Relaxed structures from a DFT study of the fcc Cu(111) / about 10 Å of melt-quenched Ta / fcc Cu(111) junction

They can include metastable forms and reference structures, such as a clean host or a free molecule. Learned potentials proposed many of the starting structures, and made any amorphous part.

The stack (Cu140Ta42), relaxed in r2SCAN under constraints:
182
Lattice="8.7585 0 0 2.1896 8.8493 0 0 0 42" pbc="T T F"
Cu 2.92 0 6.5
Cu 7.299 0 6.5
Cu 0.73 1.264 6.5
Cu 5.109 1.264 6.5
Cu 2.92 2.528 6.5
Cu 7.299 2.528 6.5
Cu 5.109 3.793 6.5
Cu 9.488 3.793 6.5
Cu 2.92 5.057 6.5
Cu 7.299 5.057 6.5
Cu 5.109 6.321 6.5
Cu 9.488 6.321 6.5
Cu 2.92 7.585 6.5
Cu 7.299 7.585 6.5
Cu 1.46 0 8.564
Cu 5.839 0 8.564
Cu 3.649 1.264 8.564
Cu 8.029 1.264 8.564
Cu 1.46 2.528 8.564
Cu 5.839 2.528 8.564
Cu 3.649 3.793 8.564
Cu 8.029 3.793 8.564
Cu 1.46 5.057 8.564
Cu 5.839 5.057 8.564
Cu 3.649 6.321 8.564
Cu 8.029 6.321 8.564
Cu 5.839 7.585 8.564
Cu 10.218 7.585 8.564
Cu 0.012 0.003 10.613
Cu 4.381 0.003 10.624
Cu 2.193 1.258 10.627
Cu 6.563 1.267 10.611
Cu 4.383 2.539 10.637
Cu 8.76 2.536 10.615
Cu 2.187 3.797 10.619
Cu 6.558 3.823 10.61
Cu 4.376 5.072 10.618
Cu 8.757 5.065 10.634
Cu 2.181 6.33 10.63
Cu 6.564 6.33 10.625
Cu 4.38 7.584 10.627
Cu 8.76 7.585 10.616
Cu 7.242 2.575 12.611
Cu 9.512 8.842 12.645
Cu 5.087 1.25 12.702
Cu 0.712 1.281 12.684
Cu 2.879 2.505 12.678
Cu 5.082 3.828 12.709
Cu 9.484 3.789 12.698
Cu 2.923 5.063 12.665
Cu 7.299 5.089 12.716
Cu 5.135 6.323 12.715
Cu 9.485 6.331 12.73
Cu 2.929 7.576 12.703
Cu 7.325 7.565 12.683
Cu 5.115 8.818 12.699
Cu 7.872 1.387 14.627
Cu 1.423 0.057 14.725
Cu 5.685 2.557 14.746
Cu 3.507 3.706 14.734
Cu 7.991 3.816 14.708
Cu 1.519 5.059 14.724
Cu 8.122 8.776 14.696
Cu 3.51 1.243 14.787
Cu 3.748 6.265 14.771
Cu 5.995 7.562 14.821
Cu 10.308 7.615 14.833
Cu 5.897 5.063 14.893
Cu 1.308 2.537 14.971
Cu 8.143 6.274 14.979
Ta 8.579 0.607 16.925
Ta 5.05 0.97 16.86
Ta 4.473 7.775 16.934
Ta 4.47 4.379 17.042
Ta 6.905 2.99 17.06
Ta 9.157 4.398 17.078
Ta 2.356 6.197 17.079
Ta 8.836 7.614 17.27
Ta 2.356 1.767 17.437
Ta 6.704 6.047 17.458
Ta 6.042 8.537 18.954
Ta 2.498 4.136 19.107
Ta 8.8 2.434 19.155
Ta 4.861 2.491 19.167
Ta 2.761 8.191 19.384
Ta 6.718 0.479 19.497
Ta 4.565 6.018 19.563
Ta 6.878 4.413 19.744
Ta 9.351 6.031 19.666
Ta 2.436 1.532 20.334
Ta 7.058 7.033 20.784
Ta 3.956 3.545 21.534
Ta 1.089 3.611 21.494
Ta 8.879 0.979 21.791
Ta 4.825 0.816 21.936
Ta 2.62 6.128 21.881
Ta 6.806 2.802 22.015
Ta 9.332 7.966 22.05
Ta 4.642 8.059 22.052
Ta 8.345 5.325 22.524
Ta 5.447 5.374 22.496
Ta 2.386 1.844 23.175
Ta 7.13 7.292 23.846
Ta 2.475 4.381 24.185
Ta 8.752 2.782 24.256
Ta 4.812 2.886 24.323
Ta 6.696 0.836 24.363
Ta 2.817 8.816 24.473
Ta 9.807 6.628 24.572
Ta 4.355 6.511 24.739
Ta 6.91 4.683 24.843
Ta 3.569 0.302 24.86
Cu 1.966 2.32 26.032
Cu 6.236 2.516 26.616
Cu 8.379 1.241 26.675
Cu 3.883 3.84 26.677
Cu 1.694 5.032 26.728
Cu 8.223 8.697 26.686
Cu 8.439 3.718 26.828
Cu 8.236 6.214 26.767
Cu 6.088 7.404 26.796
Cu 10.485 7.633 26.873
Cu 4.009 8.761 26.899
Cu 4.096 1.391 27.028
Cu 5.93 4.991 27.095
Cu 3.768 6.277 27.142
Cu 6.835 1.206 28.782
Cu 2.442 3.755 28.809
Cu 2.476 1.265 28.883
Cu 9.058 2.454 28.858
Cu 6.887 3.719 28.912
Cu 9.013 5.016 28.899
Cu 8.986 7.545 28.881
Cu 2.464 8.828 28.925
Cu 6.839 8.807 28.91
Cu 4.702 2.585 28.967
Cu 2.355 6.29 29.022
Cu 6.833 6.279 28.964
Cu 4.663 7.564 28.994
Cu 4.581 5.027 29.074
Cu 0.986 3.748 30.945
Cu 1.001 1.232 30.979
Cu 5.383 1.235 30.965
Cu 3.181 2.506 30.965
Cu 7.57 2.466 30.955
Cu 5.397 3.765 31.026
Cu 3.144 5.014 31.028
Cu 7.559 5.01 30.992
Cu 5.372 6.297 31.032
Cu 9.708 6.289 31.015
Cu 3.172 7.555 31.004
Cu 7.552 7.561 30.988
Cu 5.374 8.84 30.994
Cu 9.739 8.811 30.961
Cu 3.904 1.237 33.048
Cu 8.283 1.237 33.048
Cu 1.714 2.501 33.048
Cu 6.093 2.501 33.048
Cu 3.904 3.765 33.048
Cu 8.283 3.765 33.048
Cu 1.714 5.029 33.048
Cu 6.093 5.029 33.048
Cu 3.904 6.294 33.048
Cu 8.283 6.294 33.048
Cu 6.093 7.558 33.048
Cu 10.472 7.558 33.048
Cu 3.904 8.822 33.048
Cu 8.283 8.822 33.048
Cu 2.444 1.237 35.112
Cu 6.823 1.237 35.112
Cu 4.633 2.501 35.112
Cu 9.013 2.501 35.112
Cu 2.444 3.765 35.112
Cu 6.823 3.765 35.112
Cu 4.633 5.029 35.112
Cu 9.013 5.029 35.112
Cu 2.444 6.294 35.112
Cu 6.823 6.294 35.112
Cu 4.633 7.558 35.112
Cu 9.013 7.558 35.112
Cu 2.444 8.822 35.112
Cu 6.823 8.822 35.112

The stack (Cu140Ta42), relaxed in r2SCAN under constraints:
182
Lattice="8.7585 0 0 2.1896 8.8493 0 0 0 42" pbc="T T F"
Cu 2.92 0 6.5
Cu 7.299 0 6.5
Cu 0.73 1.264 6.5
Cu 5.109 1.264 6.5
Cu 2.92 2.528 6.5
Cu 7.299 2.528 6.5
Cu 5.109 3.793 6.5
Cu 9.488 3.793 6.5
Cu 2.92 5.057 6.5
Cu 7.299 5.057 6.5
Cu 5.109 6.321 6.5
Cu 9.488 6.321 6.5
Cu 2.92 7.585 6.5
Cu 7.299 7.585 6.5
Cu 1.46 0 8.564
Cu 5.839 0 8.564
Cu 3.649 1.264 8.564
Cu 8.029 1.264 8.564
Cu 1.46 2.528 8.564
Cu 5.839 2.528 8.564
Cu 3.649 3.793 8.564
Cu 8.029 3.793 8.564
Cu 1.46 5.057 8.564
Cu 5.839 5.057 8.564
Cu 3.649 6.321 8.564
Cu 8.029 6.321 8.564
Cu 5.839 7.585 8.564
Cu 10.218 7.585 8.564
Cu 2.204 1.271 10.617
Cu 6.562 1.281 10.602
Cu 4.384 2.543 10.617
Cu 8.772 2.54 10.605
Cu 2.187 3.806 10.629
Cu 6.571 3.819 10.606
Cu 4.366 5.074 10.628
Cu 8.753 5.054 10.65
Cu 2.179 6.325 10.64
Cu 6.565 6.318 10.642
Cu 4.38 7.589 10.635
Cu 8.737 7.554 10.602
Cu 2.189 8.84 10.595
Cu 6.578 8.848 10.65
Cu 0.716 1.234 12.619
Cu 7.309 2.585 12.615
Cu 9.418 8.795 12.563
Cu 2.894 0.013 12.703
Cu 5.088 1.301 12.706
Cu 2.92 2.548 12.677
Cu 5.141 3.834 12.662
Cu 9.501 3.807 12.726
Cu 2.919 5.067 12.719
Cu 5.127 6.324 12.713
Cu 9.481 6.292 12.746
Cu 2.915 7.587 12.708
Cu 7.285 7.555 12.746
Cu 7.327 5.063 12.78
Cu 7.872 1.194 14.474
Cu 1.364 2.426 14.67
Cu 5.931 2.626 14.734
Cu 3.771 3.78 14.719
Cu 10.164 7.631 14.709
Cu 5.706 0.059 14.762
Cu 3.499 1.293 14.811
Cu 3.72 6.329 14.764
Cu 5.762 7.686 14.803
Cu 8.153 3.798 14.93
Cu 1.576 5.055 14.946
Cu 5.955 5.131 14.874
Cu 3.524 8.828 14.943
Cu 8.11 6.35 14.985
Ta 8.5 1.571 16.821
Ta 2.417 3.28 16.887
Ta 4.955 1.604 16.95
Ta 2.384 6.843 17.035
Ta 4.401 5.024 17.101
Ta 6.483 6.761 17.123
Ta 8.848 8.197 17.105
Ta 6.69 3.65 17.233
Ta 2.369 0.502 17.47
Ta 8.926 5.059 17.528
Ta 0.949 2.613 19.025
Ta 4.376 7.044 19.148
Ta 6.889 8.727 19.191
Ta 10.816 8.729 19.172
Ta 4.125 2.938 19.369
Ta 6.777 1.901 19.475
Ta 2.341 5.134 19.57
Ta 6.28 5.182 19.677
Ta 8.8 6.775 19.75
Ta 2.307 0.754 20.387
Ta 8.571 4.161 20.752
Ta 5.837 7.571 21.545
Ta 2.969 7.647 21.597
Ta 4.627 1.343 21.805
Ta 8.656 1.515 21.94
Ta 4.292 5.061 21.918
Ta 2.289 3.111 22.003
Ta 8.863 8.369 22.038
Ta 6.321 3.226 22.06
Ta 1.447 5.819 22.442
Ta 7.283 5.851 22.592
Ta 2.35 0.48 23.254
Ta 8.604 3.911 23.686
Ta 4.543 6.806 24.232
Ta 6.995 8.421 24.321
Ta 6.905 1.611 24.44
Ta 2.076 8.297 24.359
Ta 4.09 2.345 24.469
Ta 2.7 4.704 24.648
Ta 5.836 4.416 24.688
Ta 1.073 2.041 24.854
Ta 8.847 6.428 24.883
Cu 8.139 3.511 26.415
Cu 4.02 8.56 26.371
Cu 6.172 7.189 26.601
Cu 8.423 8.499 26.676
Cu 4.003 0.859 26.781
Cu 8.346 0.934 26.795
Cu 6.017 2.261 26.827
Cu 3.948 5.987 26.754
Cu 1.819 7.153 26.814
Cu 3.872 3.539 26.875
Cu 1.534 4.634 26.956
Cu 1.902 2.167 27.155
Cu 6.087 4.784 27.167
Cu 8.2 5.953 27.219
Cu 4.687 7.222 28.813
Cu 2.539 8.509 28.841
Cu 6.909 8.452 28.85
Cu 6.864 0.918 28.878
Cu 4.647 2.166 28.935
Cu 9.036 2.173 28.94
Cu 2.479 5.955 28.927
Cu 2.542 0.828 28.982
Cu 6.865 3.408 28.973
Cu 4.617 4.71 29.036
Cu 9.115 7.276 28.976
Cu 2.48 3.465 29.067
Cu 9.017 4.664 29.071
Cu 6.817 5.99 29.144
Cu 1.035 0.892 31.005
Cu 5.407 0.891 30.989
Cu 3.217 2.145 31.041
Cu 7.589 2.154 31.02
Cu 5.393 3.419 31.034
Cu 9.786 5.967 31.038
Cu 3.217 7.233 30.97
Cu 5.425 8.457 31.001
Cu 9.808 8.507 31.003
Cu 1.014 3.409 31.063
Cu 3.195 4.705 31.074
Cu 7.576 4.678 31.08
Cu 5.366 5.964 31.071
Cu 7.621 7.245 31.052
Cu 3.94 0.903 33.091
Cu 8.32 0.903 33.091
Cu 1.751 2.167 33.091
Cu 6.13 2.167 33.091
Cu 3.94 3.431 33.091
Cu 8.32 3.431 33.091
Cu 1.751 4.696 33.091
Cu 6.13 4.696 33.091
Cu 3.94 5.96 33.091
Cu 8.32 5.96 33.091
Cu 6.13 7.224 33.091
Cu 10.509 7.224 33.091
Cu 3.94 8.488 33.091
Cu 8.32 8.488 33.091
Cu 2.481 0.903 35.155
Cu 6.86 0.903 35.155
Cu 4.67 2.167 35.155
Cu 9.05 2.167 35.155
Cu 2.481 3.431 35.155
Cu 6.86 3.431 35.155
Cu 4.67 4.696 35.155
Cu 9.05 4.696 35.155
Cu 2.481 5.96 35.155
Cu 6.86 5.96 35.155
Cu 4.67 7.224 35.155
Cu 9.05 7.224 35.155
Cu 2.481 8.488 35.155
Cu 6.86 8.488 35.155

The stack (Cu140Ta42), relaxed in r2SCAN under constraints:
182
Lattice="8.7585 0 0 2.1896 8.8493 0 0 0 42" pbc="T T F"
Cu 2.92 0 6.5
Cu 7.299 0 6.5
Cu 0.73 1.264 6.5
Cu 5.109 1.264 6.5
Cu 2.92 2.528 6.5
Cu 7.299 2.528 6.5
Cu 5.109 3.793 6.5
Cu 9.488 3.793 6.5
Cu 2.92 5.057 6.5
Cu 7.299 5.057 6.5
Cu 5.109 6.321 6.5
Cu 9.488 6.321 6.5
Cu 2.92 7.585 6.5
Cu 7.299 7.585 6.5
Cu 1.46 0 8.564
Cu 5.839 0 8.564
Cu 3.649 1.264 8.564
Cu 8.029 1.264 8.564
Cu 1.46 2.528 8.564
Cu 5.839 2.528 8.564
Cu 3.649 3.793 8.564
Cu 8.029 3.793 8.564
Cu 1.46 5.057 8.564
Cu 5.839 5.057 8.564
Cu 3.649 6.321 8.564
Cu 8.029 6.321 8.564
Cu 5.839 7.585 8.564
Cu 10.218 7.585 8.564
Cu 2.196 1.261 10.573
Cu 6.587 1.265 10.598
Cu 4.411 2.544 10.578
Cu 8.76 2.546 10.6
Cu 2.169 3.832 10.597
Cu 6.561 3.813 10.637
Cu 8.732 5.088 10.629
Cu 4.363 7.562 10.644
Cu 8.754 7.586 10.625
Cu 2.193 8.823 10.619
Cu 6.572 8.845 10.604
Cu 4.364 5.057 10.682
Cu 2.186 6.321 10.669
Cu 6.538 6.321 10.657
Cu 2.958 2.576 12.514
Cu 0.744 1.241 12.582
Cu 5.131 1.261 12.612
Cu 5.081 8.822 12.622
Cu 7.298 0.002 12.673
Cu 7.296 2.549 12.653
Cu 9.437 3.857 12.659
Cu 9.502 6.326 12.734
Cu 7.299 7.579 12.69
Cu 5.113 3.801 12.758
Cu 2.891 5.036 12.81
Cu 7.255 5.057 12.751
Cu 5.081 6.298 12.816
Cu 2.92 7.586 12.807
Cu 1.541 2.544 14.427
Cu 3.586 1.307 14.483
Cu 8.12 1.334 14.627
Cu 5.867 2.482 14.742
Cu 8.063 6.262 14.742
Cu 5.842 7.692 14.738
Cu 5.821 0.072 14.773
Cu 10.127 7.654 14.825
Cu 3.745 3.715 14.93
Cu 8 3.741 14.885
Cu 3.559 6.304 14.884
Cu 1.486 4.983 15.085
Cu 1.322 0.182 15.523
Cu 5.92 5.215 15.641
Ta 3.882 0.942 16.948
Ta 1.215 2.72 16.866
Ta 7.405 0.689 17.029
Ta 4.682 7.208 17.027
Ta 7.492 7.494 17.009
Ta 8.532 4.969 17.21
Ta 5.872 3.078 17.258
Ta 1.891 6.935 17.305
Ta 3.48 4.658 17.371
Ta 1.211 0.424 18.334
Ta 6.206 5.577 18.607
Ta 3.087 2.409 19.129
Ta 8.049 2.694 19.061
Ta 5.735 0.949 19.35
Ta 8.613 6.979 19.535
Ta 1.504 4.635 19.648
Ta 5.717 8.313 19.599
Ta 3.59 6.439 19.711
Ta 5.242 3.717 20.172
Ta 10.454 8.677 20.381
Ta 7.901 4.789 21.049
Ta 1.197 1.901 21.12
Ta 6.993 2.033 21.61
Ta 5.75 6.235 21.654
Ta 4.071 1.617 21.962
Ta 3.193 4.383 22.107
Ta 7.957 8.227 22.081
Ta 4.092 8.212 22.169
Ta 10.31 6.584 22.411
Ta 9.426 3.632 23.045
Ta 5.904 3.835 23.183
Ta 8.313 0.61 23.258
Ta 7.639 5.757 23.94
Ta 2.028 1.463 24.24
Ta 4.553 5.857 24.332
Ta 6.064 8.121 24.392
Ta 5.579 1.348 24.503
Ta 3.668 3.383 24.866
Ta 9.004 7.772 24.904
Ta 1.61 5.283 24.997
Ta 2.974 7.841 24.961
Ta 7.909 2.843 25.058
Cu 5.983 4.531 26.16
Cu 3.658 1.004 26.631
Cu 8.039 0.783 26.795
Cu 8.108 5.908 26.779
Cu 5.832 7.036 26.848
Cu 1.414 2.202 26.85
Cu 3.681 5.82 26.943
Cu 5.916 2.199 27.047
Cu 7.891 8.522 27.071
Cu 10.304 7.129 27.163
Cu 3.835 8.569 27.204
Cu 3.723 3.389 27.368
Cu 8.021 3.547 27.404
Cu 1.503 4.561 27.388
Cu 6.615 5.873 28.982
Cu 6.64 0.85 29.092
Cu 8.821 2.111 29.145
Cu 4.44 7.159 29.111
Cu 8.766 7.191 29.097
Cu 6.552 8.406 29.084
Cu 2.255 8.464 29.135
Cu 2.27 0.908 29.181
Cu 4.451 2.039 29.189
Cu 6.541 3.384 29.23
Cu 4.44 4.684 29.217
Cu 2.271 5.938 29.232
Cu 2.249 3.352 29.312
Cu 8.799 4.718 29.315
Cu 5.169 0.815 31.211
Cu 0.779 0.859 31.223
Cu 7.342 2.106 31.222
Cu 7.314 4.654 31.244
Cu 5.168 5.928 31.214
Cu 2.983 7.196 31.236
Cu 7.339 7.159 31.184
Cu 5.162 8.437 31.217
Cu 9.541 8.438 31.193
Cu 2.979 2.099 31.279
Cu 5.133 3.368 31.254
Cu 9.517 3.379 31.27
Cu 2.97 4.661 31.274
Cu 9.542 5.949 31.264
Cu 3.694 0.858 33.293
Cu 8.073 0.858 33.293
Cu 1.504 2.123 33.293
Cu 5.884 2.123 33.293
Cu 3.694 3.387 33.293
Cu 8.073 3.387 33.293
Cu 1.504 4.651 33.293
Cu 5.884 4.651 33.293
Cu 3.694 5.915 33.293
Cu 8.073 5.915 33.293
Cu 5.884 7.179 33.293
Cu 10.263 7.179 33.293
Cu 3.694 8.444 33.293
Cu 8.073 8.444 33.293
Cu 2.234 0.858 35.357
Cu 6.614 0.858 35.357
Cu 4.424 2.123 35.357
Cu 8.803 2.123 35.357
Cu 2.234 3.387 35.357
Cu 6.614 3.387 35.357
Cu 4.424 4.651 35.357
Cu 8.803 4.651 35.357
Cu 2.234 5.915 35.357
Cu 6.614 5.915 35.357
Cu 4.424 7.179 35.357
Cu 8.803 7.179 35.357
Cu 2.234 8.444 35.357
Cu 6.614 8.444 35.357

One of the parted halves (Cu84Ta42), relaxed in r2SCAN with the first 28 atoms held:
126
Lattice="8.7585 0 0 2.1896 8.8493 0 0 0 42" pbc="T T F"
Cu 2.92 0 6.5
Cu 7.299 0 6.5
Cu 0.73 1.264 6.5
Cu 5.109 1.264 6.5
Cu 2.92 2.528 6.5
Cu 7.299 2.528 6.5
Cu 5.109 3.793 6.5
Cu 9.488 3.793 6.5
Cu 2.92 5.057 6.5
Cu 7.299 5.057 6.5
Cu 5.109 6.321 6.5
Cu 9.488 6.321 6.5
Cu 2.92 7.585 6.5
Cu 7.299 7.585 6.5
Cu 1.46 0 8.564
Cu 5.839 0 8.564
Cu 3.649 1.264 8.564
Cu 8.029 1.264 8.564
Cu 1.46 2.528 8.564
Cu 5.839 2.528 8.564
Cu 3.649 3.793 8.564
Cu 8.029 3.793 8.564
Cu 1.46 5.057 8.564
Cu 5.839 5.057 8.564
Cu 3.649 6.321 8.564
Cu 8.029 6.321 8.564
Cu 5.839 7.585 8.564
Cu 10.218 7.585 8.564
Cu 0.012 0.003 10.612
Cu 4.381 0.002 10.625
Cu 2.194 1.258 10.628
Cu 6.563 1.266 10.611
Cu 4.383 2.539 10.638
Cu 8.76 2.536 10.615
Cu 2.188 3.797 10.621
Cu 6.559 3.823 10.609
Cu 4.377 5.072 10.619
Cu 8.758 5.064 10.633
Cu 2.183 6.329 10.629
Cu 6.565 6.33 10.625
Cu 4.382 7.584 10.627
Cu 8.76 7.585 10.616
Cu 7.242 2.574 12.611
Cu 9.514 8.842 12.644
Cu 5.086 1.248 12.702
Cu 0.713 1.28 12.684
Cu 2.88 2.505 12.68
Cu 5.083 3.827 12.71
Cu 9.486 3.789 12.7
Cu 2.925 5.064 12.666
Cu 7.3 5.087 12.714
Cu 5.137 6.323 12.716
Cu 9.489 6.33 12.727
Cu 2.931 7.576 12.701
Cu 7.327 7.564 12.686
Cu 5.117 8.817 12.701
Cu 7.873 1.387 14.627
Cu 1.421 0.056 14.725
Cu 5.68 2.553 14.747
Cu 3.507 3.709 14.736
Cu 7.99 3.815 14.71
Cu 1.52 5.061 14.727
Cu 8.125 8.779 14.695
Cu 3.504 1.245 14.79
Cu 3.753 6.271 14.774
Cu 5.997 7.565 14.827
Cu 10.31 7.613 14.829
Cu 5.897 5.061 14.89
Cu 1.307 2.539 14.976
Cu 8.141 6.273 14.965
Ta 8.585 0.614 16.926
Ta 5.035 0.955 16.861
Ta 4.476 7.792 16.942
Ta 4.472 4.379 17.041
Ta 6.899 2.982 17.055
Ta 9.15 4.407 17.079
Ta 2.364 6.197 17.081
Ta 8.844 7.612 17.25
Ta 2.352 1.778 17.447
Ta 6.702 6.056 17.454
Ta 6.044 8.531 18.978
Ta 2.483 4.148 19.113
Ta 8.79 2.443 19.167
Ta 4.858 2.495 19.16
Ta 2.77 8.193 19.384
Ta 6.711 0.475 19.469
Ta 4.562 6.011 19.574
Ta 6.867 4.427 19.715
Ta 9.339 6.045 19.66
Ta 2.426 1.546 20.341
Ta 7.038 6.995 20.817
Ta 1.055 3.636 21.5
Ta 3.953 3.568 21.524
Ta 8.891 0.985 21.817
Ta 4.839 0.819 21.887
Ta 2.627 6.138 21.879
Ta 6.829 2.823 21.972
Ta 9.331 7.973 21.984
Ta 4.64 8.064 22.07
Ta 5.397 5.4 22.599
Ta 8.361 5.353 22.658
Ta 2.426 1.843 23.167
Ta 7.105 7.316 23.787
Ta 2.459 4.387 24.124
Ta 4.864 2.905 24.25
Ta 8.688 2.859 24.248
Ta 6.731 0.81 24.285
Ta 0.731 0.079 24.542
Ta 9.905 6.778 24.578
Ta 4.252 6.516 24.945
Ta 3.696 0.361 24.975
Ta 6.794 4.842 25.11
Cu 2.136 2.384 25.907
Cu 6.499 2.596 26.389
Cu 4.334 4.119 26.463
Cu 8.404 8.628 26.535
Cu 8.519 1.269 26.591
Cu 2.105 5.173 26.606
Cu 6.35 7.216 26.606
Cu 8.78 3.771 26.7
Cu 8.579 6.176 26.771
Cu 2.066 7.642 26.848
Cu 4.265 8.835 26.939
Cu 4.356 1.622 27.003
Cu 4.207 6.364 27.49
Cu 6.452 4.903 27.58

One of the parted halves (Cu84Ta42), relaxed in r2SCAN with the first 28 atoms held:
126
Lattice="8.7585 0 0 2.1896 8.8493 0 0 0 42" pbc="T T F"
Cu 2.92 0 6.5
Cu 7.299 0 6.5
Cu 0.73 1.264 6.5
Cu 5.109 1.264 6.5
Cu 2.92 2.528 6.5
Cu 7.299 2.528 6.5
Cu 5.109 3.793 6.5
Cu 9.488 3.793 6.5
Cu 2.92 5.057 6.5
Cu 7.299 5.057 6.5
Cu 5.109 6.321 6.5
Cu 9.488 6.321 6.5
Cu 2.92 7.585 6.5
Cu 7.299 7.585 6.5
Cu 1.46 0 8.564
Cu 5.839 0 8.564
Cu 3.649 1.264 8.564
Cu 8.029 1.264 8.564
Cu 1.46 2.528 8.564
Cu 5.839 2.528 8.564
Cu 3.649 3.793 8.564
Cu 8.029 3.793 8.564
Cu 1.46 5.057 8.564
Cu 5.839 5.057 8.564
Cu 3.649 6.321 8.564
Cu 8.029 6.321 8.564
Cu 5.839 7.585 8.564
Cu 10.218 7.585 8.564
Cu 2.206 1.271 10.616
Cu 6.562 1.28 10.601
Cu 4.385 2.543 10.616
Cu 8.773 2.541 10.603
Cu 2.188 3.807 10.628
Cu 6.571 3.821 10.603
Cu 4.365 5.075 10.628
Cu 2.177 6.326 10.644
Cu 6.564 6.319 10.644
Cu 4.378 7.589 10.637
Cu 8.736 7.554 10.603
Cu 2.189 8.839 10.594
Cu 6.577 8.848 10.649
Cu 8.753 5.057 10.65
Cu 0.717 1.233 12.611
Cu 7.306 2.589 12.607
Cu 9.42 8.794 12.565
Cu 2.895 0.01 12.706
Cu 5.088 1.299 12.703
Cu 2.921 2.548 12.673
Cu 5.14 3.836 12.659
Cu 9.501 3.811 12.721
Cu 2.919 5.071 12.721
Cu 5.127 6.326 12.719
Cu 2.915 7.589 12.715
Cu 7.285 7.556 12.748
Cu 7.327 5.065 12.78
Cu 9.482 6.295 12.754
Cu 7.877 1.207 14.462
Cu 1.36 2.424 14.657
Cu 5.923 2.622 14.727
Cu 3.766 3.782 14.712
Cu 10.169 7.639 14.723
Cu 5.72 0.058 14.76
Cu 3.499 1.294 14.806
Cu 3.725 6.334 14.775
Cu 5.775 7.687 14.814
Cu 8.152 3.793 14.925
Cu 1.577 5.058 14.949
Cu 5.954 5.126 14.874
Cu 8.11 6.346 14.991
Cu 3.532 8.83 14.951
Ta 8.497 1.514 16.821
Ta 4.956 1.572 16.944
Ta 2.411 3.251 16.871
Ta 4.395 5.003 17.103
Ta 6.47 6.731 17.134
Ta 2.381 6.826 17.054
Ta 8.836 8.163 17.115
Ta 6.688 3.619 17.217
Ta 2.372 0.467 17.488
Ta 8.922 5.03 17.526
Ta 0.958 2.57 19.014
Ta 4.379 7.008 19.184
Ta 6.887 8.698 19.206
Ta 10.813 8.689 19.203
Ta 4.108 2.907 19.326
Ta 6.769 1.881 19.449
Ta 2.337 5.104 19.564
Ta 6.281 5.125 19.673
Ta 8.793 6.73 19.747
Ta 2.307 0.724 20.416
Ta 8.577 4.103 20.753
Ta 5.834 7.544 21.581
Ta 2.976 7.624 21.648
Ta 4.631 1.328 21.762
Ta 8.653 1.462 21.892
Ta 4.324 5.049 21.924
Ta 2.308 3.122 21.965
Ta 8.846 8.336 22.013
Ta 6.346 3.204 22.099
Ta 10.155 5.773 22.434
Ta 7.318 5.765 22.572
Ta 2.335 0.581 23.324
Ta 8.702 3.702 23.714
Ta 4.275 2.561 24.233
Ta 4.509 6.789 24.201
Ta 6.956 8.29 24.24
Ta 10.791 8.278 24.321
Ta 6.821 1.522 24.434
Ta 2.651 4.745 24.671
Ta 6.1 4.552 24.894
Ta 8.773 6.219 25.004
Ta 1.539 2.202 25.351
Cu 3.987 8.439 26.221
Cu 3.87 0.833 26.319
Cu 8.066 3.402 26.397
Cu 6.283 6.975 26.414
Cu 8.464 8.425 26.435
Cu 8.365 0.867 26.656
Cu 5.921 2.171 26.728
Cu 3.748 3.377 26.73
Cu 4.074 5.836 26.651
Cu 1.883 6.969 26.663
Cu 1.471 4.418 26.972
Cu 6.073 4.584 27.428
Cu 8.259 5.859 27.416
Cu 1.883 1.776 27.717
